Relaxed structures: F-43m TbNiSb(110) on F-43m GaAs(110)

3 cells of TbNiSb(110) on 4 of GaAs(110), with [1-1-2] along [1-10]; the film is strained by +3.3% and +3.3% in the plane and −2.0% along its normal. The learned potential PET-MAD placed the film on the substrate, for up to three pairs of terminations. DFT then relaxed up to 6 Å on each side of the interface, with the rest of the substrate held and the rest of the film rigid, and the same atoms of each slab alone.

The interface (48 As, 48 Ga, 30 Ni, 30 Sb and 30 Tb atoms), relaxed in r2SCAN+rVV10:
186
Lattice="7.9899 0 0 0 11.2994 0 0 0 57.6" pbc="T T F"
As 3.987 1.229 6.756
As 7.982 1.229 6.756
As 3.987 6.878 6.756
As 7.982 6.878 6.756
Ga 1.99 2.421 7.426
Ga 5.985 2.421 7.426
Ga 1.99 8.071 7.426
Ga 5.985 8.071 7.426
Ga 3.994 0.015 8.91
Ga 7.989 0.015 8.91
Ga 3.994 5.665 8.91
Ga 7.989 5.665 8.91
As 1.995 4.246 9.01
As 5.99 4.246 9.01
As 1.995 9.896 9.01
As 5.99 9.896 9.01
As 3.994 1.387 10.976
As 7.989 1.387 10.976
Ga 1.997 2.811 11.007
Ga 5.992 2.811 11.007
As 3.994 7.037 10.976
As 7.989 7.037 10.976
Ga 1.997 8.46 11.007
Ga 5.992 8.46 11.007
Ga 0 0 12.989
Ga 3.995 0 12.989
As 1.998 4.237 12.989
As 5.992 4.237 12.989
Ga 0 5.65 12.989
Ga 3.995 5.65 12.989
As 1.998 9.887 12.989
As 5.992 9.887 12.989
As 0 1.412 14.987
As 3.995 1.412 14.987
Ga 1.998 2.825 14.987
Ga 5.992 2.825 14.987
As 0 7.062 14.987
As 3.995 7.062 14.987
Ga 1.998 8.475 14.987
Ga 5.992 8.475 14.987
Ga 0 0 16.984
Ga 3.995 0 16.984
As 1.998 4.237 16.984
As 5.992 4.237 16.984
Ga 0 5.65 16.984
Ga 3.995 5.65 16.984
As 1.998 9.887 16.984
As 5.992 9.887 16.984
As 0 1.412 18.982
As 3.995 1.412 18.982
Ga 1.998 2.825 18.982
Ga 5.992 2.825 18.982
As 0 7.062 18.982
As 3.995 7.062 18.982
Ga 1.998 8.475 18.982
Ga 5.992 8.475 18.982
Ga 0 0 20.979
Ga 3.995 0 20.979
As 1.998 4.237 20.979
As 5.992 4.237 20.979
Ga 0 5.65 20.979
Ga 3.995 5.65 20.979
As 1.998 9.887 20.979
As 5.992 9.887 20.979
As 0 1.412 22.977
As 3.995 1.412 22.977
Ga 1.998 2.825 22.977
Ga 5.992 2.825 22.977
As 0 7.062 22.977
As 3.995 7.062 22.977
Ga 1.998 8.475 22.977
Ga 5.992 8.475 22.977
As 6.007 4.296 24.946
Ga 3.93 5.59 24.934
Ga 4.022 0.015 24.975
Ga 7.979 0.025 25.008
As 1.971 4.136 25.018
Ga 0.054 5.64 24.957
As 1.999 9.938 24.969
As 6.005 9.881 24.96
Ga 5.95 8.306 26.819
As 4.118 1.521 26.937
As 3.898 7.03 26.86
As 0.057 7.054 26.932
Ga 6.067 3.007 26.996
Ga 1.988 8.562 26.984
As 7.891 1.386 27.105
Ga 1.986 2.711 27.062
As 1.985 10.254 28.815
Ga 4.287 11.286 28.767
As 5.838 9.35 28.944
As 2.035 4.206 29.031
Ga 0.117 5.801 29.036
Ga 7.589 11.064 29.013
As 6.04 4.292 29.101
Ga 3.837 6.088 29.107
Tb 0.46 2.293 30.903
Tb 3.538 9.345 30.967
Ni 0.853 10.452 30.976
Sb 5.642 0.657 31.1
Tb 5.937 6.064 31.221
Sb 0.749 7.639 31.172
Ni 5.765 3.224 31.261
Ni 3.278 6.701 31.353
Sb 3.305 4.098 31.467
Sb 1.858 0.224 33.124
Ni 1.777 3.021 33.233
Tb 7.208 9.671 33.157
Ni 4.577 10.631 33.248
Sb 7.157 3.987 33.315
Ni 7.245 6.923 33.384
Sb 4.553 7.774 33.409
Tb 4.449 2.095 33.468
Tb 1.782 5.859 33.478
Ni 0.533 10.604 35.432
Sb 5.884 0.209 35.482
Tb 0.516 2.086 35.473
Ni 5.906 3.076 35.537
Sb 3.189 4.014 35.547
Tb 5.871 5.882 35.523
Sb 0.523 7.841 35.517
Tb 3.176 9.693 35.462
Ni 3.235 6.881 35.56
Sb 1.872 0.252 37.679
Tb 4.516 2.122 37.681
Ni 1.885 3.086 37.681
Sb 7.199 4.018 37.679
Tb 1.852 5.889 37.681
Ni 7.212 6.852 37.681
Sb 4.536 7.785 37.679
Tb 7.179 9.655 37.681
Ni 4.548 10.619 37.681
Sb 5.867 0.252 39.869
Tb 0.52 2.122 39.87
Ni 5.88 3.086 39.87
Sb 3.204 4.018 39.869
Tb 5.847 5.889 39.87
Ni 3.217 6.852 39.87
Sb 0.54 7.785 39.869
Tb 3.184 9.655 39.87
Ni 0.553 10.619 39.87
Sb 1.872 0.252 42.058
Tb 4.516 2.122 42.06
Ni 1.885 3.086 42.059
Sb 7.199 4.018 42.058
Tb 1.852 5.889 42.06
Ni 7.212 6.852 42.059
Sb 4.536 7.785 42.058
Tb 7.179 9.655 42.06
Ni 4.548 10.619 42.059
Sb 5.867 0.252 44.248
Tb 0.52 2.122 44.249
Ni 5.88 3.086 44.249
Sb 3.204 4.018 44.248
Tb 5.847 5.889 44.249
Ni 3.217 6.852 44.249
Sb 0.54 7.785 44.248
Tb 3.184 9.655 44.249
Ni 0.553 10.619 44.249
Sb 1.872 0.252 46.437
Tb 4.516 2.122 46.438
Ni 1.885 3.086 46.438
Sb 7.199 4.018 46.437
Tb 1.852 5.889 46.438
Ni 7.212 6.852 46.438
Sb 4.536 7.785 46.437
Tb 7.179 9.655 46.438
Ni 4.548 10.619 46.438
Sb 5.873 0.258 48.641
Tb 0.509 2.114 48.623
Ni 5.858 3.072 48.634
Sb 3.209 4.024 48.641
Tb 5.835 5.88 48.623
Ni 3.194 6.839 48.634
Sb 0.546 7.791 48.641
Tb 3.172 9.647 48.623
Ni 0.531 10.605 48.634
Ni 1.825 3.053 50.62
Ni 7.151 6.819 50.62
Ni 4.488 10.585 50.62
Tb 4.527 2.134 50.794
Tb 1.864 5.9 50.794
Tb 7.191 9.667 50.794
Sb 1.926 0.294 50.867
Sb 7.253 4.06 50.867
Sb 4.589 7.827 50.867

The strained slab of F-43m TbNiSb(110) alone (30 Ni, 30 Sb and 30 Tb atoms), relaxed in r2SCAN+rVV10:
90
Lattice="7.9899 0 0 0 11.2994 0 0 0 33.6" pbc="T T F"
Sb 5.922 0.298 6.931
Sb 3.259 4.064 6.931
Sb 0.596 7.83 6.931
Tb 0.535 2.139 7.014
Tb 5.861 5.905 7.014
Tb 3.198 9.672 7.014
Ni 5.858 3.078 7.207
Ni 3.195 6.844 7.207
Ni 0.531 10.611 7.207
Sb 1.886 0.269 9.141
Tb 4.505 2.119 9.15
Ni 1.823 3.044 9.142
Sb 7.213 4.036 9.141
Tb 1.842 5.886 9.15
Ni 7.15 6.81 9.142
Sb 4.549 7.802 9.141
Tb 7.168 9.652 9.15
Ni 4.487 10.577 9.142
Sb 5.86 0.253 11.335
Tb 0.513 2.121 11.332
Ni 5.896 3.1 11.343
Sb 3.197 4.019 11.335
Tb 5.84 5.887 11.332
Ni 3.233 6.867 11.343
Sb 0.533 7.786 11.335
Tb 3.176 9.654 11.332
Ni 0.57 10.633 11.343
Sb 1.877 0.259 13.507
Tb 4.52 2.13 13.509
Ni 1.89 3.094 13.508
Sb 7.204 4.026 13.507
Tb 1.857 5.897 13.509
Ni 7.216 6.86 13.508
Sb 4.54 7.792 13.507
Tb 7.184 9.663 13.509
Ni 4.553 10.627 13.508
Sb 5.872 0.259 15.697
Tb 0.525 2.13 15.698
Ni 5.885 3.094 15.698
Sb 3.209 4.026 15.697
Tb 5.852 5.897 15.698
Ni 3.221 6.86 15.698
Sb 0.545 7.792 15.697
Tb 3.188 9.663 15.698
Ni 0.558 10.627 15.698
Sb 1.877 0.259 17.886
Tb 4.52 2.13 17.887
Ni 1.89 3.094 17.887
Sb 7.204 4.026 17.886
Tb 1.857 5.897 17.887
Ni 7.216 6.86 17.887
Sb 4.54 7.792 17.886
Tb 7.184 9.663 17.887
Ni 4.553 10.627 17.887
Sb 5.872 0.259 20.075
Tb 0.525 2.13 20.077
Ni 5.885 3.094 20.076
Sb 3.209 4.026 20.075
Tb 5.852 5.897 20.077
Ni 3.221 6.86 20.076
Sb 0.545 7.792 20.075
Tb 3.188 9.663 20.077
Ni 0.558 10.627 20.076
Sb 1.877 0.259 22.265
Tb 4.52 2.13 22.266
Ni 1.89 3.094 22.266
Sb 7.204 4.026 22.265
Tb 1.857 5.897 22.266
Ni 7.216 6.86 22.266
Sb 4.54 7.792 22.265
Tb 7.184 9.663 22.266
Ni 4.553 10.627 22.266
Sb 5.877 0.266 24.469
Tb 0.513 2.122 24.45
Ni 5.862 3.08 24.461
Sb 3.214 4.032 24.469
Tb 5.84 5.888 24.45
Ni 3.199 6.846 24.461
Sb 0.551 7.799 24.469
Tb 3.177 9.655 24.45
Ni 0.536 10.613 24.461
Ni 1.83 3.06 26.448
Ni 7.156 6.827 26.448
Ni 4.493 10.593 26.448
Tb 4.532 2.142 26.622
Tb 1.869 5.908 26.622
Tb 7.195 9.675 26.622
Sb 1.931 0.302 26.694
Sb 7.257 4.068 26.694
Sb 4.594 7.835 26.694
